Relaxed structures: P4/nmm ZrS(001) on Fm-3m BaS(100)

8 cells of ZrS(001) on 5 of BaS(100), with [1-10] along [01-3]; the film is strained by −0.6% and −0.6% in the plane and +1.0% along its normal. The learned potential PET-MAD placed the film on the substrate, for up to three pairs of terminations. DFT then relaxed up to 6 Å on each side of the interface, with the rest of the substrate held and the rest of the film rigid, and the same atoms of each slab alone.

The interface (30 Ba, 78 S and 48 Zr atoms), relaxed in r2SCAN+rVV10:
156
Lattice="4.517 9.034 0 -9.034 4.517 0 0 0 48" pbc="T T F"
Ba -2.255 2.259 7.061
S -9.032 4.519 7.067
S -4.515 4.519 7.067
S 0.002 4.519 7.067
Ba -6.772 6.776 7.061
Ba -2.255 6.776 7.061
Ba 2.262 6.776 7.061
S -4.515 9.036 7.067
S 0.002 9.036 7.067
Ba -2.255 11.293 7.061
S -2.257 2.264 10.192
Ba -9.03 4.521 10.201
Ba -4.513 4.521 10.201
Ba 0.004 4.521 10.201
S -6.774 6.781 10.192
S -2.257 6.781 10.192
S 2.26 6.781 10.192
Ba -4.513 9.038 10.201
Ba 0.004 9.038 10.201
S -2.257 11.298 10.192
S 0 0 13.409
Ba -2.259 2.259 13.409
S -4.517 4.517 13.409
S 0 4.517 13.409
Ba -6.775 6.776 13.409
Ba -2.259 6.776 13.409
Ba 2.259 6.776 13.409
S -4.517 9.034 13.409
S 0 9.034 13.409
Ba -2.258 11.293 13.409
Ba 0 0 16.603
S -2.259 2.259 16.603
Ba -4.517 4.517 16.603
Ba 0 4.517 16.603
S -6.775 6.776 16.603
S -2.259 6.776 16.603
S 2.259 6.776 16.603
Ba -4.517 9.034 16.603
Ba 0 9.034 16.603
S -2.258 11.293 16.603
Ba -2.25 2.257 19.796
S -4.539 4.493 19.814
S 0.002 4.514 19.825
Ba -6.775 6.776 19.795
Ba -2.255 6.768 19.794
Ba 2.258 6.77 19.793
S -4.488 9.049 19.82
S -0.016 9.057 19.814
Ba -2.256 11.289 19.831
S -4.494 13.523 19.82
S -2.312 2.291 22.89
S -6.806 6.708 22.883
S 2.325 6.74 22.877
S -2.222 6.827 22.884
Ba 0.003 4.515 22.997
Ba -4.495 4.551 22.984
Ba -4.53 8.983 22.995
Ba 0.049 9.011 22.983
Ba 4.48 9.047 22.997
S -2.24 11.276 23.523
S -0.989 2.201 26.137
S -5.499 4.505 26.082
S -2.202 5.517 26.138
S 1.104 6.733 26.146
S -6.704 7.942 26.145
S -3.419 8.965 26.084
S 0.077 10.03 26.08
S -4.496 12.468 26.086
Zr -2.208 11.256 26.387
Zr -3.3 3.23 26.787
Zr -7.734 5.632 26.796
Zr -4.451 6.732 26.818
Zr -1.183 7.828 26.797
Zr 2.305 8.987 26.818
Zr -5.62 10.231 26.805
Zr 0.062 4.465 26.906
Zr -1.044 2.207 28.837
Zr -5.572 4.454 28.754
Zr -2.204 5.571 28.838
Zr 1.157 6.733 28.844
Zr -6.711 7.887 28.843
Zr -3.348 9.008 28.759
Zr 0.036 10.102 28.754
Zr -4.443 12.394 28.759
S -2.202 11.248 29.295
S -3.337 3.307 29.4
S -7.813 5.593 29.406
S -4.457 6.728 29.411
S -1.107 7.867 29.407
S 2.313 8.99 29.411
S -5.581 10.152 29.411
S 0.057 4.468 29.472
S -1.071 2.212 31.682
S -5.588 4.47 31.682
S -2.201 5.6 31.682
S 1.187 6.729 31.682
S -6.718 7.858 31.682
S -3.33 8.987 31.682
S 0.058 10.117 31.682
S -4.459 12.375 31.682
Zr -3.329 3.341 32.333
Zr 0.059 4.47 32.333
Zr -7.846 5.599 32.333
Zr -4.458 6.729 32.333
Zr -1.071 7.858 32.333
Zr 2.317 8.987 32.333
Zr -5.588 10.117 32.333
Zr -2.2 11.246 32.333
Zr -1.07 2.212 34.386
Zr -5.587 4.47 34.386
Zr -2.199 5.599 34.386
Zr 1.189 6.729 34.386
Zr -6.716 7.858 34.386
Zr -3.328 8.987 34.386
Zr 0.059 10.116 34.386
Zr -4.458 12.375 34.386
S -3.329 3.34 35.036
S 0.058 4.47 35.036
S -7.846 5.599 35.036
S -4.458 6.728 35.036
S -1.071 7.857 35.036
S 2.317 8.987 35.036
S -5.588 10.116 35.036
S -2.2 11.245 35.036
S -1.072 2.202 37.369
S -5.589 4.461 37.369
S -2.202 5.59 37.369
S 1.186 6.719 37.369
S -6.719 7.849 37.369
S -3.331 8.978 37.369
S 0.057 10.107 37.369
S -4.46 12.366 37.369
Zr -3.331 3.331 38.101
Zr 0.057 4.46 38.101
Zr -7.848 5.589 38.101
Zr -4.46 6.719 38.101
Zr -1.072 7.848 38.101
Zr 2.315 8.977 38.101
Zr -5.589 10.106 38.101
Zr -2.201 11.236 38.101
Zr -1.074 2.202 40.037
Zr -5.591 4.461 40.037
Zr -2.203 5.59 40.037
Zr 1.185 6.719 40.037
Zr -6.72 7.848 40.037
Zr -3.332 8.978 40.037
Zr 0.056 10.107 40.037
Zr -4.462 12.365 40.037
S -3.335 3.33 40.773
S 0.053 4.46 40.773
S -7.852 5.589 40.773
S -4.464 6.718 40.773
S -1.076 7.848 40.773
S 2.312 8.977 40.773
S -5.593 10.106 40.773
S -2.205 11.235 40.773

The strained slab of P4/nmm ZrS(001) alone (48 S and 48 Zr atoms), relaxed in r2SCAN+rVV10:
96
Lattice="4.517 9.034 0 -9.034 4.517 0 0 0 28" pbc="T T F"
S -1.061 2.21 6.717
S -5.578 4.469 6.717
S -2.19 5.598 6.717
S 1.197 6.727 6.717
S -6.707 7.856 6.717
S -3.32 8.986 6.717
S 0.068 10.115 6.717
S -4.449 12.373 6.717
Zr -3.32 3.34 7.426
Zr 0.068 4.469 7.426
Zr -7.837 5.598 7.426
Zr -4.449 6.727 7.426
Zr -1.061 7.857 7.426
Zr 2.327 8.986 7.426
Zr -5.578 10.115 7.426
Zr -2.19 11.244 7.426
Zr -1.062 2.21 9.428
Zr -5.579 4.468 9.428
Zr -2.191 5.598 9.428
Zr 1.197 6.727 9.428
Zr -6.708 7.856 9.428
Zr -3.32 8.985 9.428
Zr 0.068 10.115 9.428
Zr -4.449 12.373 9.428
S -3.32 3.339 10.036
S 0.068 4.469 10.036
S -7.837 5.598 10.036
S -4.449 6.727 10.036
S -1.062 7.856 10.036
S 2.326 8.986 10.036
S -5.579 10.115 10.036
S -2.191 11.244 10.036
S -1.062 2.21 12.324
S -5.579 4.469 12.324
S -2.191 5.598 12.324
S 1.197 6.727 12.324
S -6.708 7.856 12.324
S -3.32 8.986 12.324
S 0.067 10.115 12.324
S -4.45 12.373 12.324
Zr -3.319 3.339 12.975
Zr 0.068 4.469 12.975
Zr -7.837 5.598 12.975
Zr -4.449 6.727 12.975
Zr -1.061 7.856 12.975
Zr 2.327 8.986 12.975
Zr -5.578 10.115 12.975
Zr -2.19 11.244 12.975
Zr -1.06 2.21 15.028
Zr -5.577 4.468 15.028
Zr -2.189 5.598 15.028
Zr 1.198 6.727 15.028
Zr -6.706 7.856 15.028
Zr -3.319 8.985 15.028
Zr 0.069 10.115 15.028
Zr -4.448 12.373 15.028
S -3.32 3.339 15.678
S 0.068 4.468 15.678
S -7.837 5.597 15.678
S -4.449 6.726 15.678
S -1.061 7.856 15.678
S 2.327 8.985 15.678
S -5.578 10.114 15.678
S -2.19 11.243 15.678
S -1.063 2.201 18.011
S -5.58 4.459 18.011
S -2.192 5.588 18.011
S 1.196 6.718 18.011
S -6.709 7.847 18.011
S -3.321 8.976 18.011
S 0.066 10.106 18.011
S -4.451 12.364 18.011
Zr -3.321 3.329 18.743
Zr 0.067 4.458 18.743
Zr -7.838 5.588 18.743
Zr -4.45 6.717 18.743
Zr -1.063 7.846 18.743
Zr 2.325 8.975 18.743
Zr -5.58 10.105 18.743
Zr -2.192 11.234 18.743
Zr -1.064 2.2 20.679
Zr -5.581 4.459 20.679
Zr -2.193 5.588 20.679
Zr 1.194 6.718 20.679
Zr -6.71 7.847 20.679
Zr -3.323 8.976 20.679
Zr 0.065 10.105 20.679
Zr -4.452 12.364 20.679
S -3.325 3.329 21.415
S 0.063 4.458 21.415
S -7.842 5.587 21.415
S -4.454 6.717 21.415
S -1.066 7.846 21.415
S 2.321 8.975 21.415
S -5.583 10.104 21.415
S -2.196 11.234 21.415
